Relaxed point defects in TeSe3Cd4 (I-42m)

Each is one defect in a periodic cell, named by the atoms that it adds and removes. Nearby atoms may have rearranged, and its site needn't be the most stable one. Unless it was free, the lattice is the bulk crystal's, which may come from another functional.

One Te vacancy (Cd24Se18Te5, charge +2), relaxed in r2SCAN+rVV10:
47
Lattice="3.1039 -9.3116 -6.1964 3.1039 9.3116 -6.1964 9.3116 -3.1039 6.1964" pbc="T T T"
Se 6.248 -3.105 -9.285
Se 9.337 -0.044 -9.269
Se 6.165 3.124 -9.279
Cd 7.665 -1.454 -7.755
Cd 4.745 1.463 -7.763
Cd 4.724 -4.685 -7.75
Se 6.206 -6.232 -6.217
Te 9.277 -3.111 -6.204
Se 6.214 0.016 -6.159
Se 12.433 -0.04 -6.168
Te 3.108 3.074 -6.199
Te 9.31 3.092 -6.188
Se 6.171 6.211 -6.145
Cd 7.691 -4.722 -4.585
Cd 4.733 -1.47 -4.58
Cd 10.866 -1.504 -4.61
Cd 7.704 1.492 -4.564
Cd 4.7 4.655 -4.587
Cd 13.611 -5.014 -4.287
Cd 5.023 -7.397 -4.248
Se 9.319 -6.231 -3.114
Se 6.174 -3.126 -3.1
Se 12.42 -3.058 -3.108
Se 3.099 0.046 -3.088
Se 9.317 -0.004 -3.1
Se 6.209 3.101 -3.086
Se 12.377 3.096 -3.115
Se 9.318 6.16 -3.111
Cd 10.52 -10.501 -1.943
Cd 1.908 -1.913 -1.917
Cd 7.821 -1.64 -1.656
Cd 7.85 -7.816 -1.566
Cd 4.589 -4.584 -1.555
Cd 10.773 -4.578 -1.634
Cd 4.647 1.599 -1.576
Cd 10.82 1.558 -1.601
Cd 7.782 4.604 -1.593
Se 9.341 3.117 -0.057
Te 12.409 -6.161 -0.006
Se 9.309 -3.097 -0.039
Te 6.25 -0.026 -0.004
Cd 7.851 -4.576 1.541
Cd 10.808 -7.795 1.557
Cd 4.624 -1.617 1.575
Cd 10.779 -1.641 1.558
Cd 7.841 1.632 1.562
Se 9.369 0.025 3.085

One Te vacancy (Cd24Se18Te5, charge -2), relaxed in r2SCAN+rVV10:
47
Lattice="3.1039 -9.3116 -6.1964 3.1039 9.3116 -6.1964 9.3116 -3.1039 6.1964" pbc="T T T"
Se 6.046 -2.885 -9.564
Cd 4.722 -4.635 -7.994
Cd 7.64 -1.537 -7.91
Cd 4.75 1.51 -7.906
Se 6.16 -6.115 -6.273
Te 9.316 -3.092 -6.231
Se 6.194 -0.017 -6.23
Cd 13.928 -4.153 -5.282
Cd 4.758 -8.25 -5.226
Cd 7.691 -4.736 -4.615
Cd 4.673 -1.462 -4.584
Cd 10.933 -1.429 -4.584
Cd 7.688 1.491 -4.639
Cd 4.652 4.81 -4.615
Se 3.233 -6.409 -3.324
Se 12.43 -3.117 -3.166
Se 6.185 3.143 -3.157
Se 6.217 -9.322 -3.12
Se 9.331 -6.23 -3.101
Se 6.187 -3.115 -3.097
Se 9.292 0.036 -3.069
Se 9.364 6.186 -3.052
Se 3.072 -0.01 -3.042
Cd 4.518 -4.715 -1.702
Cd 7.882 -7.911 -1.588
Cd 10.829 -4.566 -1.622
Cd 7.789 -1.614 -1.568
Cd 4.568 1.68 -1.63
Cd 10.843 1.702 -1.613
Cd 7.867 4.52 -1.599
Cd 10.865 -11.416 -0.95
Cd 1.542 -0.964 -0.911
Se 3.07 -3.124 -0.094
Te 6.26 -6.2 -0.007
Te 12.411 -6.228 -0.005
Se 9.311 -3.11 0.017
Te 6.157 0.011 0.035
Te 12.405 -0.04 -0.015
Se 9.429 -9.276 0.092
Se 9.296 3.032 0.084
Cd 4.566 -1.737 1.628
Cd 7.906 -4.651 1.707
Cd 10.759 -1.592 1.688
Cd 7.892 1.454 1.74
Cd 10.823 -7.751 1.806
Se 9.483 -6 3.371
Se 9.215 -0.216 3.364

One Te vacancy (Cd24Se18Te5, charge -1, atomic moments summing to 0.5 μB), relaxed in r2SCAN+rVV10:
47
Lattice="3.1039 -9.3116 -6.1964 3.1039 9.3116 -6.1964 9.3116 -3.1039 6.1964" pbc="T T T"
Se 6.069 -2.904 -9.532
Cd 4.712 -4.648 -7.96
Cd 7.633 -1.515 -7.874
Cd 4.736 1.507 -7.879
Se 6.109 -6.195 -6.26
Te 9.271 -3.116 -6.221
Se 6.162 -0.018 -6.203
Cd 14.079 -4.229 -5.158
Cd 4.596 -8.173 -5.123
Cd 7.641 -4.775 -4.612
Cd 10.908 -1.446 -4.609
Cd 7.682 1.49 -4.639
Cd 4.672 4.803 -4.619
Cd 4.644 -1.467 -4.546
Se 3.205 -6.388 -3.301
Se 6.172 -9.33 -3.169
Se 12.472 -3.106 -3.221
Se 9.326 -6.228 -3.113
Se 6.183 -3.112 -3.095
Se 9.302 0.035 -3.083
Se 6.185 3.139 -3.143
Se 3.025 -0.015 -2.982
Se 9.422 6.188 -2.99
Cd 4.513 -4.669 -1.685
Cd 10.851 -4.564 -1.666
Cd 7.862 -7.913 -1.628
Cd 7.814 -1.624 -1.58
Cd 4.585 1.658 -1.616
Cd 10.831 1.694 -1.62
Cd 7.848 4.539 -1.594
Cd 11.012 -11.334 -1.022
Cd 1.426 -1.064 -0.999
Se 3.075 -3.052 -0.05
Se 9.425 -9.344 0.032
Te 6.25 -6.203 -0.02
Te 12.403 -6.215 -0.008
Se 9.341 -3.119 -0.004
Te 6.209 0.018 0.034
Te 12.401 -0.026 -0.01
Se 9.353 3.11 0.074
Cd 10.8 -7.779 1.741
Cd 7.909 -4.642 1.677
Cd 4.642 -1.707 1.664
Cd 10.771 -1.6 1.674
Cd 7.919 1.516 1.715
Se 9.474 -6.029 3.335
Se 9.227 -0.198 3.33

One interstitial Se atom (Cd24Se19Te6, charge -2), relaxed in r2SCAN+rVV10:
49
Lattice="3.1039 -9.3116 -6.1964 3.1039 9.3116 -6.1964 9.3116 -3.1039 6.1964" pbc="T T T"
Se 9.033 0.014 -9.359
Se 6.204 -3.086 -9.313
Cd 4.834 -4.716 -7.762
Cd 7.599 -1.432 -7.805
Cd 4.822 1.505 -7.822
Te 9.358 -3.021 -6.285
Te 3.16 3.131 -6.28
Se 6.274 -6.22 -6.164
Te 15.429 -3.089 -6.2
Te 9.356 3.004 -6.226
Se 6.162 -0.002 -6.115
Se 12.498 0.026 -5.904
Cd 7.784 -4.647 -4.665
Cd 4.712 4.814 -4.665
Cd 4.635 -7.636 -4.644
Cd 13.849 -4.758 -4.599
Cd 4.666 -1.527 -4.573
Cd 7.688 1.492 -4.562
Cd 10.981 -1.517 -4.537
Se 6.196 -3.146 -3.169
Se 2.995 -0.047 -3.189
Se 6.119 3.135 -3.195
Se 9.3 -9.37 -3.135
Se 9.351 -5.934 -3.071
Se 9.337 0.004 -3.113
Se 9.267 5.858 -3.142
Se 3.201 -6.14 -3.016
Se 12.49 -3.105 -3.037
Se 12.433 3.133 -2.994
Cd 4.44 1.656 -1.797
Cd 7.837 -1.673 -1.716
Cd 10.751 -10.839 -1.641
Cd 7.873 -7.877 -1.628
Cd 10.754 1.639 -1.59
Cd 7.773 4.444 -1.586
Cd 4.695 -4.557 -1.526
Cd 10.833 -4.497 -1.521
Cd 1.607 -1.557 -1.537
Te 6.148 0.031 -0.419
Te 12.405 -6.248 0.004
Se 9.269 -3.055 0.029
Se 3.157 -3.043 -0.01
Se 9.244 3.012 0.079
Cd 10.824 -1.546 1.528
Cd 7.871 -4.697 1.577
Cd 4.663 -1.557 1.598
Cd 7.708 1.515 1.641
Cd 10.839 -7.785 1.776
Se 9.569 0.021 3.126

One interstitial Se atom (Cd24Se19Te6, charge -1, atomic moments summing to 0.7 μB), relaxed in r2SCAN+rVV10:
49
Lattice="3.1039 -9.3116 -6.1964 3.1039 9.3116 -6.1964 9.3116 -3.1039 6.1964" pbc="T T T"
Se 9.014 -0.012 -9.351
Se 6.205 -3.09 -9.325
Cd 7.562 -1.448 -7.779
Cd 4.799 1.528 -7.834
Cd 4.877 -4.695 -7.722
Te 9.327 -3.042 -6.29
Te 9.323 3.017 -6.263
Te 3.129 -3.096 -6.209
Te 3.141 3.108 -6.248
Se 6.27 -6.189 -6.08
Se 6.142 0.019 -6.132
Se 12.41 0.01 -6.147
Cd 4.601 -7.652 -4.645
Cd 13.893 -4.712 -4.609
Cd 7.773 -4.598 -4.594
Cd 4.684 -1.5 -4.551
Cd 10.944 -1.49 -4.611
Cd 7.689 1.488 -4.585
Cd 4.709 4.742 -4.615
Se 9.307 -9.341 -3.333
Se 3.122 -6.123 -3.097
Se 6.209 -3.082 -3.093
Se 12.481 -3.048 -3.104
Se 3.063 -0.041 -3.085
Se 9.322 -0.008 -3.113
Se 6.114 3.06 -3.134
Se 12.44 3.067 -3.077
Se 9.249 5.853 -3.122
Se 9.378 -5.909 -3.031
Cd 7.798 -7.829 -1.766
Cd 10.752 -10.871 -1.741
Cd 4.641 -4.576 -1.581
Cd 7.901 -1.682 -1.622
Cd 1.584 -1.625 -1.579
Cd 4.463 1.647 -1.624
Cd 10.785 1.611 -1.607
Cd 7.744 4.424 -1.564
Cd 10.878 -4.427 -1.522
Te 6.231 0.034 -0.225
Se 3.109 -3.104 -0.015
Se 9.312 3.051 0.046
Se 9.318 -3.067 0.102
Cd 10.798 -7.816 1.574
Cd 7.846 -4.719 1.563
Cd 10.875 -1.57 1.618
Cd 4.535 -1.696 1.674
Cd 7.907 1.681 1.773
Se 9.583 0.026 3.19
Te 9.24 -3.089 6.13

One interstitial Te atom (Cd24Se18Te7, charge -2), loosely relaxed in r2SCAN+rVV10:
49
Lattice="3.1039 -9.3116 -6.1964 3.1039 9.3116 -6.1964 9.3116 -3.1039 6.1964" pbc="T T T"
Se 6.393 -2.846 -9.332
Se 6.191 3.171 -9.232
Cd 4.765 1.464 -7.784
Cd 7.909 -1.375 -7.746
Cd 5.131 -4.359 -7.648
Te 3.157 3.194 -6.298
Te 9.385 -3.174 -6.191
Se 6.248 -0.025 -6.184
Se 6.31 -6.069 -6.032
Se 12.423 -0.182 -6.038
Cd 4.757 4.979 -4.754
Cd 7.706 1.648 -4.692
Cd 4.656 -7.514 -4.615
Cd 13.882 -4.638 -4.554
Cd 4.775 -1.538 -4.578
Cd 7.851 -4.687 -4.416
Cd 10.817 -1.486 -4.444
Se 2.893 -0.131 -3.385
Se 5.871 3.078 -3.378
Se 6.152 -9.197 -3.229
Se 9.193 0.068 -3.092
Se 9.55 -6.133 -3.035
Se 6.252 -3.075 -3.035
Se 12.378 -3.098 -2.998
Se 8.848 5.392 -2.918
Cd 8.333 -8.267 -2.001
Cd 3.969 1.781 -1.993
Cd 1.551 -1.673 -1.726
Cd 10.774 1.651 -1.68
Cd 4.75 -4.677 -1.535
Cd 7.556 -1.336 -1.479
Cd 10.264 -11.574 -1.365
Cd 10.678 -4.424 -1.392
Cd 7.424 3.861 -1.372
Te 6.028 0.722 -0.498
Te 6.433 -6.458 -0.238
Se 3.239 -2.982 -0.159
Te 12.403 -6.172 -0.011
Te 0.072 -0.027 0.008
Se 9.056 -2.957 0.052
Se 9.393 2.965 0.184
Cd 4.593 -1.16 1.165
Cd 10.713 -1.453 1.46
Cd 10.809 -7.857 1.563
Cd 7.574 -4.645 1.592
Cd 8.359 1.515 2.081
Te 6.973 -0.836 2.508
Se 9.264 -6.224 2.976
Se 10.081 0.002 3.506

One interstitial Te atom (Cd24Se18Te7, charge -1, atomic moments summing to 0.6 μB), relaxed in r2SCAN+rVV10:
49
Lattice="3.1039 -9.3116 -6.1964 3.1039 9.3116 -6.1964 9.3116 -3.1039 6.1964" pbc="T T T"
Se 6.326 -2.973 -9.309
Se 6.147 3.161 -9.249
Cd 7.794 -1.417 -7.767
Cd 4.744 1.474 -7.759
Cd 5.031 -4.453 -7.6
Te 9.387 -3.115 -6.219
Te 3.104 -3.018 -6.173
Se 12.47 -0.114 -6.19
Se 6.243 -0.003 -6.166
Te 3.123 3.127 -6.191
Te 3.16 9.242 -6.19
Se 6.302 -6.118 -6.016
Cd 4.757 4.843 -4.662
Cd 4.591 -7.545 -4.624
Cd 10.924 -1.457 -4.557
Cd 7.738 1.589 -4.641
Cd 7.885 -4.671 -4.49
Cd 13.894 -4.673 -4.546
Cd 4.782 -1.487 -4.547
Cd 11.466 -7.624 -3.996
Se 2.92 -0.094 -3.286
Se 6.066 -9.23 -3.229
Se 5.994 3.041 -3.228
Se 12.356 3.033 -3.199
Se 6.244 -3.123 -3.089
Se 9.289 0.018 -3.12
Se 9.513 -6.066 -2.987
Se 12.409 -3.073 -3.043
Se 9.005 5.598 -2.968
Cd 8.148 -8.125 -1.981
Cd 4.04 1.763 -1.872
Cd 1.53 -1.705 -1.731
Cd 4.741 -4.706 -1.593
Cd 7.691 -1.496 -1.587
Cd 10.799 1.593 -1.621
Cd 10.526 -11.302 -1.547
Cd 10.749 -4.366 -1.403
Cd 7.602 4.089 -1.4
Te 6.175 0.569 -0.565
Te 6.391 -6.445 -0.21
Se 3.143 -3.121 -0.178
Se 9.117 -2.973 0.094
Se 9.389 2.956 0.181
Cd 4.368 -1.296 1.158
Cd 10.805 -7.844 1.529
Cd 7.648 -4.678 1.575
Cd 10.668 -1.456 1.599
Te 6.784 -0.627 2.231
Se 9.808 -0.051 3.619

Cd in place of one Se atom (Cd25Se17Te6, charge +2), relaxed in r2SCAN+rVV10:
48
Lattice="3.1039 -9.3116 -6.1964 3.1039 9.3116 -6.1964 9.3116 -3.1039 6.1964" pbc="T T T"
Cd 5.382 2.208 -10.225
Se 6.202 -3.148 -9.288
Se 9.278 -0.062 -9.211
Cd 4.689 -4.762 -7.841
Cd 7.627 -1.564 -7.757
Cd 4.515 1.32 -7.606
Se 6.227 -6.163 -6.209
Te 3.162 -3.112 -6.18
Te 9.302 -3.121 -6.193
Se 6.218 0.001 -6.182
Se 12.375 -0.03 -6.221
Te 9.323 3.054 -6.185
Se 6.15 6.26 -6.155
Cd 5.052 -8.004 -4.871
Cd 13.887 -4.812 -4.56
Cd 7.742 -4.748 -4.569
Cd 10.87 -1.499 -4.588
Cd 4.7 -1.433 -4.556
Cd 7.654 1.502 -4.556
Cd 4.75 4.694 -4.545
Se 6.266 -3.049 -3.153
Se 9.337 -6.244 -3.111
Se 12.367 -3.161 -3.12
Se 9.318 0.028 -3.12
Se 3.105 0.066 -3.101
Se 6.227 3.119 -3.066
Se 9.308 6.191 -3.104
Se 12.382 3.146 -3.037
Cd 10.778 -10.762 -1.69
Cd 7.821 -7.808 -1.667
Cd 1.678 -1.595 -1.673
Cd 10.761 -4.649 -1.564
Cd 7.875 -1.575 -1.612
Cd 4.623 1.637 -1.595
Cd 10.751 1.618 -1.601
Cd 7.838 4.606 -1.584
Cd 4.977 -4.173 -1.238
Se 9.307 -3.109 -0.01
Te 6.184 -0.032 -0.007
Te 12.409 0.061 0.009
Se 9.299 3.101 -0.003
Te 12.343 6.171 -0.036
Cd 10.576 -7.583 1.441
Cd 7.826 -4.576 1.603
Cd 10.787 -1.609 1.567
Cd 7.818 1.595 1.553
Cd 4.593 -1.61 1.656
Se 9.302 -0.002 3.057

Cd in place of one Se atom (Cd25Se17Te6, charge +4), relaxed in r2SCAN+rVV10:
48
Lattice="3.1039 -9.3116 -6.1964 3.1039 9.3116 -6.1964 9.3116 -3.1039 6.1964" pbc="T T T"
Se 6.254 -3.191 -9.234
Se 9.302 -0.084 -9.164
Cd 4.726 -4.771 -7.774
Cd 7.646 -1.59 -7.731
Cd 4.312 1.022 -7.347
Se 6.266 -6.14 -6.152
Te 9.328 -3.16 -6.205
Se 12.341 0.016 -6.196
Te 3.171 3.202 -6.234
Te 3.244 -3.049 -6.144
Se 6.284 -0.034 -6.137
Te 9.41 3.075 -6.088
Se 6.176 6.299 -6.107
Cd 5.233 -8.137 -4.972
Cd 13.72 -1.721 -4.828
Cd 10.58 -1.404 -4.56
Cd 7.63 1.566 -4.556
Cd 13.971 -4.97 -4.549
Cd 7.761 -4.705 -4.521
Cd 4.783 4.699 -4.542
Cd 4.777 -1.398 -4.449
Se 12.35 -3.173 -3.153
Se 9.411 -6.221 -3.13
Se 6.274 -3.071 -3.087
Se 3.164 0.154 -3.08
Se 6.257 3.171 -3.052
Se 9.322 6.219 -3.06
Se 9.23 0.118 -3.027
Se 12.377 3.225 -3.006
Cd 10.835 -10.712 -1.813
Cd 7.698 -7.628 -1.812
Cd 1.905 -1.711 -1.827
Cd 7.834 -1.562 -1.566
Cd 10.791 1.636 -1.597
Cd 4.689 1.715 -1.556
Cd 7.892 4.592 -1.576
Cd 10.677 -4.719 -1.433
Cd 5.027 -4.163 -1.127
Se 9.362 -3.019 0.01
Te 6.183 0 0.03
Se 9.332 3.098 -0.002
Cd 10.384 -7.296 1.23
Cd 7.865 1.583 1.536
Cd 7.876 -4.445 1.63
Cd 10.862 -1.529 1.574
Cd 4.64 -1.586 1.691
Se 9.374 0.057 3.062
Te 9.33 -3.182 6.121

Cd in place of one Se atom (Cd25Se17Te6, charge -2), relaxed in r2SCAN+rVV10:
48
Lattice="3.1039 -9.3116 -6.1964 3.1039 9.3116 -6.1964 9.3116 -3.1039 6.1964" pbc="T T T"
Se 6.133 -3.124 -9.243
Se 9.607 -0.269 -9.149
Cd 4.438 1.79 -8.377
Cd 7.603 -1.395 -7.814
Cd 4.649 -4.73 -7.703
Se 6.034 0.237 -6.455
Se 6.304 -6.287 -6.299
Te 9.222 -3.084 -6.204
Te 3.113 -9.247 -6.129
Se 6.12 6.349 -6.069
Te 2.994 -3.33 -5.95
Cd 4.77 -1.44 -4.86
Cd 7.711 1.524 -4.806
Cd 10.962 -1.489 -4.668
Cd 5.125 -7.969 -4.568
Cd 7.661 -4.785 -4.571
Cd 13.885 -4.714 -4.596
Cd 4.641 4.722 -4.605
Se 6.341 -2.898 -3.235
Se 3.132 -0.084 -3.154
Se 9.352 0.106 -3.22
Se 6.243 3.105 -3.187
Se 12.209 -3.278 -3.11
Se 12.341 3.148 -3.102
Se 9.231 -6.293 -3.042
Se 9.46 6.129 -2.997
Cd 3.894 -6.54 -2.748
Cd 4.079 -3.902 -2.166
Cd 7.981 -1.554 -1.679
Cd 4.655 1.566 -1.731
Cd 1.508 -1.564 -1.605
Cd 10.757 1.683 -1.575
Cd 7.757 4.629 -1.614
Cd 10.72 -10.693 -1.463
Cd 10.798 -4.817 -1.47
Cd 7.788 -7.853 -1.376
Te 5.985 -5.995 -0.268
Se 9.313 -3.143 -0.014
Te 6.254 -0.044 -0.047
Te 12.318 -0.031 0.015
Se 9.222 3.126 0.026
Se 9.448 -9.151 0.239
Cd 7.736 -4.69 1.475
Cd 4.798 -1.773 1.624
Cd 7.775 1.598 1.643
Cd 10.76 -1.664 1.652
Cd 11.001 -8.134 2.537
Se 9.271 -0.023 3.133

Cd in place of one Se atom (Cd25Se17Te6, charge -4), relaxed in r2SCAN+rVV10:
48
Lattice="3.1039 -9.3116 -6.1964 3.1039 9.3116 -6.1964 9.3116 -3.1039 6.1964" pbc="T T T"
Cd 5.571 2.333 -10.074
Se 9.222 -0.175 -9.513
Se 6.177 -3.06 -9.323
Cd 4.654 -4.685 -7.84
Cd 7.686 -1.459 -7.798
Cd 5.211 1.784 -7.404
Se 6.398 -6.1 -6.462
Te 9.381 -3.038 -6.163
Te 3.175 -9.077 -6.051
Te 3.023 3.06 -6.025
Se 6.268 -0.204 -5.93
Cd 7.648 -4.608 -4.61
Cd 13.894 -4.559 -4.575
Cd 11.089 -1.375 -4.599
Cd 7.873 1.408 -4.566
Cd 4.752 4.802 -4.624
Cd 4.716 -1.699 -4.417
Cd 5.218 -7 -4.191
Se 6.31 3.111 -3.183
Se 9.237 -6.196 -3.148
Se 3.08 -0.069 -3.066
Se 9.314 6.187 -3.108
Se 12.546 -2.9 -2.986
Se 9.388 -0.069 -2.991
Se 6.03 -3.399 -2.911
Cd 3.994 -5.483 -2.048
Cd 7.547 -7.839 -1.805
Cd 10.792 -4.476 -1.788
Cd 4.694 1.572 -1.754
Cd 7.729 -1.762 -1.713
Cd 10.876 1.625 -1.552
Cd 7.831 4.589 -1.588
Cd 10.708 -10.812 -1.535
Cd 1.59 -1.592 -1.394
Se 9.149 -9.153 -0.208
Se 3.183 -3.348 -0.221
Te 6.097 -6.16 -0.064
Te 12.358 -6.099 -0.091
Se 9.276 -3.141 -0.023
Te 6.198 -0.067 -0.031
Se 9.342 3.139 0.047
Cd 4.513 -1.826 1.476
Cd 10.756 -7.74 1.624
Cd 7.779 -4.648 1.565
Cd 7.771 1.632 1.577
Cd 10.694 -1.707 1.691
Se 9.212 -0.006 3.113
Se 9.281 -6.092 3.166

Cd in place of one Se atom (Cd25Se17Te6, charge -1, atomic moments summing to 0.5 μB), relaxed in r2SCAN+rVV10:
48
Lattice="3.1039 -9.3116 -6.1964 3.1039 9.3116 -6.1964 9.3116 -3.1039 6.1964" pbc="T T T"
Se 6.114 -3.12 -9.255
Se 9.418 -0.164 -9.241
Cd 4.377 1.868 -8.303
Cd 7.532 -1.391 -7.809
Cd 4.64 -4.701 -7.679
Se 5.97 0.255 -6.475
Se 6.349 -6.23 -6.324
Te 9.191 -3.082 -6.274
Se 12.368 -0.042 -6.198
Te 3.158 -9.312 -6.144
Se 6.229 6.24 -6.118
Te 2.964 -3.419 -5.841
Cd 4.704 -1.441 -4.834
Cd 7.634 1.453 -4.779
Cd 5.049 -7.815 -4.646
Cd 7.68 -4.737 -4.578
Cd 13.873 -4.698 -4.591
Cd 10.88 -1.591 -4.637
Cd 4.667 4.75 -4.577
Cd 13.514 0.956 -4.005
Se 6.364 -2.859 -3.229
Se 9.363 0.101 -3.212
Se 6.25 3.108 -3.198
Se 9.279 -6.225 -3.058
Cd 3.596 -6.143 -3.14
Se 12.241 -3.267 -3.058
Se 3.149 -0.038 -3.138
Se 12.404 3.148 -2.998
Se 9.406 6.162 -3.043
Cd 4.699 1.574 -1.71
Cd 7.784 -7.841 -1.575
Cd 4.778 -4.265 -1.636
Cd 1.676 -1.603 -1.571
Cd 8.016 -1.545 -1.644
Cd 7.765 4.627 -1.638
Cd 10.835 -10.799 -1.537
Cd 10.72 1.701 -1.547
Cd 10.853 -4.838 -1.4
Te 6.221 -6.131 -0.017
Se 9.364 -3.129 0.004
Te 6.262 -0.045 -0.028
Te 12.318 0.032 0.047
Se 9.206 3.161 0.031
Cd 7.881 -4.62 1.612
Cd 4.72 -1.691 1.639
Cd 7.779 1.612 1.633
Cd 10.778 -1.628 1.67
Se 9.29 0.016 3.133

Cd in place of one Te atom (Cd25Se18Te5, charge +4), relaxed in r2SCAN+rVV10:
48
Lattice="3.1039 -9.3116 -6.1964 3.1039 9.3116 -6.1964 9.3116 -3.1039 6.1964" pbc="T T T"
Se 6.266 -3.093 -9.235
Se 9.375 0.001 -9.174
Se 6.195 3.138 -9.176
Cd 4.757 -4.622 -7.65
Cd 7.663 -1.427 -7.732
Cd 4.754 1.442 -7.735
Se 6.186 -6.244 -6.168
Te 9.248 -3.068 -6.15
Te 3.114 -2.965 -6.156
Se 12.414 -0.003 -6.15
Te 9.287 3.093 -6.168
Se 6.223 0.025 -6.138
Te 3.177 3.074 -6.141
Se 6.193 6.216 -6.097
Cd 7.651 -4.709 -4.583
Cd 10.912 -1.52 -4.603
Cd 7.687 1.501 -4.558
Cd 4.766 -1.414 -4.521
Cd 4.698 4.704 -4.535
Cd 5.034 -7.383 -4.173
Cd 13.612 -5.055 -4.203
Se 9.307 -0.022 -3.16
Se 9.33 -6.13 -3.083
Se 6.179 -3.106 -3.081
Se 12.47 -3.038 -3.124
Se 6.175 3.076 -3.098
Se 3.13 0.082 -3.033
Cd 10.545 -10.402 -1.916
Cd 2.014 -1.919 -1.911
Cd 7.854 -1.653 -1.692
Cd 10.75 4.513 -1.713
Cd 10.83 -4.514 -1.632
Cd 10.829 1.325 -1.589
Cd 7.567 4.633 -1.592
Cd 7.896 -7.722 -1.542
Cd 4.63 -4.531 -1.521
Cd 4.651 1.627 -1.507
Se 9.413 -2.982 -0.055
Se 9.32 3.096 -0.053
Te 6.352 0.012 -0.015
Cd 7.907 -4.53 1.305
Cd 11.052 -7.976 1.426
Cd 4.469 -1.348 1.425
Cd 10.831 -1.594 1.636
Cd 7.753 1.569 1.767
Se 9.316 -6.197 3.069
Se 6.256 -3.103 3.079
Se 9.432 0.076 3.152

Cd in place of one Te atom (Cd25Se18Te5, charge -2), relaxed in r2SCAN+rVV10:
48
Lattice="3.1039 -9.3116 -6.1964 3.1039 9.3116 -6.1964 9.3116 -3.1039 6.1964" pbc="T T T"
Cd 6.221 -0.011 -11.935
Se 6.171 -3.171 -9.204
Se 9.439 -0.027 -9.125
Cd 7.716 -1.543 -7.794
Cd 4.733 1.484 -7.812
Cd 4.737 -4.807 -7.714
Te 3.088 -3.147 -6.15
Se 6.236 -0.007 -6.207
Se 6.286 -6.22 -6.126
Te 9.344 -3.115 -6.125
Cd 4.717 4.879 -4.658
Cd 4.756 -1.506 -4.616
Cd 11.075 -1.476 -4.636
Cd 7.724 1.544 -4.642
Cd 4.82 -7.758 -4.484
Cd 7.718 -4.729 -4.51
Cd 13.826 -4.675 -4.509
Se 9.349 0.009 -3.184
Se 3.173 0.07 -3.194
Se 6.2 3.182 -3.195
Se 9.186 6.191 -3.231
Se 9.318 -6.254 -3.013
Se 3.176 -6.172 -2.998
Se 6.19 -3.101 -3.043
Se 12.287 -3.107 -2.929
Cd 1.053 -1.004 -1.942
Cd 4.609 1.699 -1.656
Cd 7.85 -1.563 -1.64
Cd 10.756 1.67 -1.642
Cd 7.82 4.596 -1.609
Cd 10.703 -4.6 -1.457
Cd 4.402 -4.376 -1.484
Cd 8.091 -8.044 -1.439
Te 6.185 -6.251 -0.205
Se 2.749 -2.766 -0.175
Se 9.696 -9.66 -0.089
Te 12.443 0.083 -0.059
Te 6.16 0.002 -0.036
Se 9.262 3.087 0
Se 9.218 -3.056 0.081
Cd 7.677 -4.686 1.54
Cd 4.421 -1.603 1.507
Cd 10.811 -7.971 1.618
Cd 10.836 -1.519 1.553
Cd 7.785 1.609 1.588
Se 9.279 -6.253 2.98
Se 9.307 0.024 3.091
Cd 8.21 -2.139 4.279

Cd in place of one Te atom (Cd25Se18Te5, charge -4), relaxed in r2SCAN+rVV10:
48
Lattice="3.1039 -9.3116 -6.1964 3.1039 9.3116 -6.1964 9.3116 -3.1039 6.1964" pbc="T T T"
Se 9.294 -0.065 -9.349
Se 6.211 -3.232 -9.158
Cd 4.746 -4.948 -7.752
Cd 7.81 -1.598 -7.797
Cd 4.686 1.554 -7.797
Se 6.293 0.014 -6.284
Se 6.261 6.024 -6.26
Se 12.226 0.095 -6.167
Te 9.293 -3.222 -6.078
Se 5.912 -6.602 -6.05
Cd 4.145 -8.466 -4.702
Cd 7.502 -4.96 -4.698
Cd 4.793 -1.52 -4.742
Cd 7.68 1.502 -4.567
Cd 10.884 -1.469 -4.524
Cd 4.742 4.731 -4.536
Cd 14.432 -4.185 -4.297
Se 3.253 0.013 -3.267
Se 3.107 -6.337 -3.232
Se 9.308 -6.241 -3.177
Se 6.206 -3.154 -3.171
Se 12.305 -3.082 -2.978
Se 9.291 0.054 -3.015
Se 6.232 3.117 -3.02
Cd 4.561 -4.714 -1.757
Cd 7.75 -7.821 -1.715
Cd 10.713 -10.655 -1.559
Cd 10.717 -4.651 -1.572
Cd 7.758 -1.633 -1.615
Cd 4.507 1.652 -1.59
Cd 10.805 1.772 -1.578
Cd 7.933 4.649 -1.59
Cd 1.813 -1.429 -1.442
Te 12.411 -6.297 -0.043
Te 6.194 -6.207 -0.026
Se 9.238 -3.126 0.019
Te 12.369 0.034 0.04
Te 6.242 0.088 -0.002
Se 9.628 3.479 0.074
Cd 8.019 1.867 1.409
Cd 4.53 -1.633 1.456
Cd 10.737 -7.87 1.628
Cd 10.739 -1.634 1.646
Cd 7.797 -4.629 1.689
Se 6.117 -3.048 2.972
Se 9.235 0.101 2.973
Se 9.387 -6.184 3.102
Cd 8.967 -3.337 5.58
